Relaxed surfaces of Pd5AgSn3 (P63/mcm)

Miller indices refer to the conventional cell with roughly a = 8.0 Å, c = 5.7 Å. A slab's termination, or an adsorbate's site, needn't be the most stable one. Unless it was free, the lattice is the bulk crystal's, which may come from another functional.

A (10-10) slab (4 Ag, 20 Pd and 12 Sn atoms), relaxed in RPBE:
36
Lattice="5.7996 0 0 0 8.0529 0 0 0 26.4173" pbc="T T F"
Sn 1.45 2.359 7.149
Sn 4.35 5.693 7.149
Pd 4.35 2.919 7.321
Pd 1.45 5.134 7.321
Pd 0 0 7.649
Pd 2.9 0 7.649
Sn 4.35 1.257 9.575
Ag 0 4.026 9.573
Ag 2.9 4.026 9.573
Sn 1.45 6.796 9.575
Pd 1.45 1.481 9.893
Pd 4.35 6.572 9.893
Pd 4.35 2.774 11.786
Pd 1.45 5.279 11.786
Pd 0 0 12.159
Pd 2.9 0 12.159
Sn 1.45 2.594 12.288
Sn 4.35 5.459 12.288
Sn 4.35 1.432 14.13
Sn 1.45 6.621 14.13
Pd 0 4.026 14.258
Pd 2.9 4.026 14.258
Pd 1.45 1.252 14.631
Pd 4.35 6.801 14.631
Pd 4.35 2.546 16.525
Pd 1.45 5.507 16.525
Ag 0 0 16.844
Ag 2.9 0 16.844
Sn 1.45 2.769 16.843
Sn 4.35 5.284 16.843
Pd 0 4.026 18.768
Pd 2.9 4.026 18.768
Pd 1.45 1.107 19.096
Pd 4.35 6.946 19.096
Sn 4.35 1.667 19.268
Sn 1.45 6.386 19.268

A (10-10) slab with H added as an adsorbate (4 Ag, 1 H, 20 Pd and 12 Sn atoms), relaxed in RPBE with the first 24 atoms held:
37
Lattice="5.7996 0 0 0 8.0529 0 0 0 26.4173" pbc="T T F"
Sn 1.45 2.359 5.899
Sn 4.35 5.693 5.899
Pd 4.35 2.919 6.071
Pd 1.45 5.134 6.071
Pd 0 0 6.399
Pd 2.9 0 6.399
Sn 4.35 1.257 8.325
Ag 0 4.026 8.323
Ag 2.9 4.026 8.323
Sn 1.45 6.796 8.325
Pd 1.45 1.481 8.643
Pd 4.35 6.572 8.643
Pd 4.35 2.774 10.536
Pd 1.45 5.279 10.536
Pd 0 0 10.909
Pd 2.9 0 10.909
Sn 1.45 2.594 11.038
Sn 4.35 5.459 11.038
Sn 4.35 1.432 12.88
Sn 1.45 6.621 12.88
Pd 0 4.026 13.008
Pd 2.9 4.026 13.008
Pd 1.45 1.252 13.381
Pd 4.35 6.801 13.381
Pd 4.35 2.625 15.268
Pd 1.45 5.601 15.308
Sn 1.45 2.901 15.459
Ag 0 0.086 15.617
Ag 2.899 0.086 15.617
Sn 4.35 5.35 15.655
Pd 0.031 4.03 17.576
Pd 2.869 4.03 17.576
Pd 1.45 1.337 17.861
Pd 4.35 7.012 17.868
Sn 4.35 1.699 17.988
Sn 1.45 6.519 17.995
H 1.45 3.109 18.416

A (10-10) slab with H added as an adsorbate (4 Ag, 1 H, 20 Pd and 12 Sn atoms), relaxed in RPBE with the first 24 atoms held:
37
Lattice="5.7996 0 0 0 8.0529 0 0 0 26.4173" pbc="T T F"
Sn 1.45 2.359 5.899
Sn 4.35 5.693 5.899
Pd 4.35 2.919 6.071
Pd 1.45 5.134 6.071
Pd 0 0 6.399
Pd 2.9 0 6.399
Sn 4.35 1.257 8.325
Ag 0 4.026 8.323
Ag 2.9 4.026 8.323
Sn 1.45 6.796 8.325
Pd 1.45 1.481 8.643
Pd 4.35 6.572 8.643
Pd 4.35 2.774 10.536
Pd 1.45 5.279 10.536
Pd 0 0 10.909
Pd 2.9 0 10.909
Sn 1.45 2.594 11.038
Sn 4.35 5.459 11.038
Sn 4.35 1.432 12.88
Sn 1.45 6.621 12.88
Pd 0 4.026 13.008
Pd 2.9 4.026 13.008
Pd 1.45 1.252 13.381
Pd 4.35 6.801 13.381
Pd 4.406 2.554 15.285
Pd 1.394 5.498 15.285
Ag 0 0 15.586
Ag 2.9 0 15.582
Sn 1.479 2.782 15.586
Sn 4.32 5.271 15.586
Pd 2.9 4.026 17.544
Pd 0 4.026 17.65
Pd 1.413 1.13 17.845
Pd 4.387 6.923 17.845
Sn 4.333 1.64 17.973
Sn 1.466 6.413 17.973
H 0 4.026 19.243
